Relaxed structures from a DFT study of the etch step (*CH2)(*O)2SiF + CH3F(g) → (*O)2SiF2 + *CH2(CH3) (CH3F breaking the Si-C back bond; CH2 in place of one of the site's O neighbours) on α-cristobalite SiO2(101) with 4.9 single silanols per nm²

They can include metastable forms and reference structures, such as a clean host or a free molecule. Learned potentials proposed many of the starting structures, and made any amorphous part.

A slab (C2F2H20O62Si32), relaxed in r2SCAN+rVV10 with the first 40 atoms held:
118
Lattice="12.8567 0 0 -2.0524 12.6918 0 0 0 25" pbc="T T F"
H 7.08 2.814 6
H 3.353 5.987 6
H -0.375 9.16 6
H 8.755 12.333 6
H 1.73 0.184 6.474
H 10.859 3.357 6.474
H 7.132 6.53 6.474
H 3.405 9.703 6.474
O 5.86 1.102 7.332
O 2.133 4.275 7.332
O 11.262 7.448 7.332
O 7.535 10.621 7.332
Si 6.589 2.542 7.355
Si 2.862 5.715 7.355
Si -0.866 8.888 7.355
Si 8.264 12.061 7.355
Si 2.254 0.295 7.843
O 9.267 0.518 7.774
Si 11.383 3.467 7.843
O 5.539 3.691 7.774
Si 7.656 6.64 7.843
O 1.812 6.864 7.774
Si 3.929 9.813 7.843
O 10.941 10.037 7.774
O 0 2.816 7.898
O 9.129 5.989 7.898
O 5.402 9.162 7.898
O 1.675 12.335 7.898
Si 5.232 0.017 8.345
O 2.383 1.84 8.29
Si 1.505 3.19 8.345
O 11.512 5.013 8.29
Si 10.634 6.363 8.345
O 7.785 8.186 8.29
Si 6.907 9.536 8.345
O 4.058 11.358 8.29
O 7.806 2.577 8.414
O 4.078 5.75 8.414
O 0.351 8.923 8.414
O 9.481 12.096 8.414
O 10.412 2.661 8.847
Si 9.103 1.714 8.871
Si 5.374 4.89 8.855
O 6.678 5.841 8.859
Si 1.647 8.059 8.856
O 2.952 9.018 8.868
Si 10.769 11.241 8.851
O -0.77 12.179 8.865
O 1.628 3.916 9.776
O 10.741 7.075 9.785
O 6.864 10.144 9.844
O 5.258 0.538 9.884
O 5.182 4.294 10.35
O 1.451 7.461 10.347
O 8.934 1.21 10.408
O 10.447 10.739 10.352
O 0.411 2.123 11.147
O 8.98 5.72 11.128
Si 1.054 3.599 11.235
Si 10.039 6.931 11.216
O 5.7 8.189 11.198
O 1.612 11.531 11.188
Si 4.543 0.196 11.288
Si 6.244 9.712 11.264
O -0.067 4.691 11.61
O 9.21 8.257 11.565
O 3.588 1.435 11.662
O 9.857 3.346 11.7
O 4.99 10.662 11.67
Si 9.609 1.729 11.816
O 7.282 3.885 11.946
Si 5.747 4.378 11.867
Si 1.912 7.633 11.891
Si 10.964 10.921 11.87
O 11.049 0.99 11.961
O -0.512 10.096 11.962
Si 8.778 4.472 12.131
O 3.422 7.113 12.092
Si 12.6 1.197 12.294
O 2.26 3.648 12.317
O 11.174 6.688 12.341
O 1.866 9.182 12.323
Si 0.992 10.53 12.316
O -1.573 12.454 12.256
O 5.714 5.885 12.421
Si 4.991 7.32 12.387
O 7.361 9.928 12.405
O 3.591 12.678 12.491
Si 3.443 2.628 12.744
Si -0.376 5.814 12.728
O 4.84 3.432 12.822
O 0.91 6.786 12.843
Si 8.753 9.208 12.784
O 9.893 10.343 12.937
Si 4.421 11.382 12.976
H 7.745 0.967 13.249
C 8.676 1.499 13.396
O -0.047 1.938 13.738
H 8.351 2.491 13.718
O 9.004 4.969 13.669
O 5.18 8.086 13.801
O 0.985 11.314 13.751
F 3.492 10.469 13.866
H 9.916 4.926 13.993
F 5.557 11.7 14.004
H 0.854 1.9 14.096
O -0.781 5.08 14.126
O 8.451 8.365 14.138
O 2.972 1.968 14.161
H -0.462 4.175 14.236
H 6.074 8.146 14.159
H 3.164 1.027 14.261
H 8.864 7.503 14.257
H 7.862 12.601 14.256
H 1.622 10.978 14.387
C 9.529 0.894 14.519
H 10.387 1.532 14.738
H 8.945 0.791 15.434

A slab (C2F2H20O62Si32), relaxed in r2SCAN+rVV10 with the first 40 atoms held:
118
Lattice="12.8567 0 0 -2.0524 12.6918 0 0 0 25" pbc="T T F"
H 7.08 2.814 6
H 3.353 5.987 6
H -0.375 9.16 6
H 8.755 12.333 6
H 1.73 0.184 6.474
H 10.859 3.357 6.474
H 7.132 6.53 6.474
H 3.405 9.703 6.474
O 5.86 1.102 7.332
O 2.133 4.275 7.332
O 11.262 7.448 7.332
O 7.535 10.621 7.332
Si 6.589 2.542 7.355
Si 2.862 5.715 7.355
Si -0.866 8.888 7.355
Si 8.264 12.061 7.355
Si 2.254 0.294 7.843
O 9.266 0.518 7.774
Si 11.383 3.467 7.843
O 5.539 3.691 7.774
Si 7.656 6.64 7.843
O 1.812 6.864 7.774
Si 3.929 9.813 7.843
O 10.942 10.037 7.774
O 0 2.816 7.898
O 9.129 5.989 7.898
O 5.402 9.162 7.898
O 1.675 12.335 7.898
Si 5.232 0.017 8.345
O 2.383 1.84 8.29
Si 1.505 3.19 8.345
O 11.512 5.013 8.29
Si 10.634 6.363 8.345
O 7.785 8.186 8.29
Si 6.907 9.536 8.345
O 4.058 11.358 8.29
O 7.806 2.577 8.414
O 4.078 5.75 8.414
O 0.351 8.923 8.414
O 9.48 12.096 8.414
Si 9.107 1.718 8.855
O 10.41 2.673 8.853
Si 5.376 4.89 8.852
O 6.675 5.849 8.861
Si 1.647 8.055 8.854
O 2.948 9.021 8.87
Si 10.767 11.239 8.85
O -0.772 12.177 8.866
O 1.622 3.928 9.772
O 10.733 7.062 9.791
O 5.24 0.535 9.891
O 6.861 10.157 9.85
O 5.212 4.274 10.341
O 1.466 7.395 10.32
O 10.428 10.72 10.341
O 8.958 1.182 10.372
O 0.508 2.08 11.145
O 9.055 5.586 11.119
Si 1.056 3.594 11.231
Si 10.039 6.859 11.22
O 1.593 11.577 11.232
Si 4.512 0.25 11.305
O 5.542 8.404 11.289
Si 6.274 9.845 11.32
O -0.112 4.637 11.607
O 9.156 8.147 11.579
O 3.597 1.529 11.656
Si 9.667 1.608 11.782
Si 10.997 10.861 11.845
O 5.231 10.992 11.808
O 11.141 0.938 11.86
O 9.832 3.228 11.871
Si 5.77 4.433 11.855
Si 1.916 7.578 11.865
O -0.479 10.038 11.87
O 7.275 3.868 12.021
O 3.418 7.052 12.117
Si 8.786 4.411 12.199
O 1.874 9.139 12.227
O -1.519 12.387 12.247
Si -0.184 1.139 12.264
O 2.243 3.711 12.325
O 5.803 5.985 12.275
O 11.18 6.665 12.347
Si 1.005 10.485 12.29
Si 4.972 7.363 12.406
O 7.435 9.918 12.433
O 5.569 0.074 12.549
Si 3.448 2.717 12.747
Si -0.381 5.775 12.725
O 4.818 3.562 12.837
O 0.91 6.74 12.819
Si 8.793 9.136 12.8
O 9.968 10.238 12.925
H 7.693 1.238 13.131
Si 4.396 11.519 13.066
C 8.755 1.002 13.228
H 6.824 12.61 13.184
F 3.494 10.36 13.636
O -0.027 1.867 13.72
O 9.011 5 13.705
O 0.961 11.169 13.771
O 5.16 7.979 13.891
H 9.921 4.948 14.034
H 0.867 1.843 14.096
O -0.777 5.055 14.133
O 2.982 2.081 14.176
H -0.467 4.148 14.248
H 6.058 8.037 14.237
O 8.496 8.316 14.168
H 8.849 7.423 14.254
H 3.367 1.235 14.425
H 1.524 10.751 14.427
F 5.166 11.875 14.388
C 9.293 1.505 14.571
H 10.368 1.335 14.662
H 9.113 2.574 14.697
H 8.803 0.989 15.397
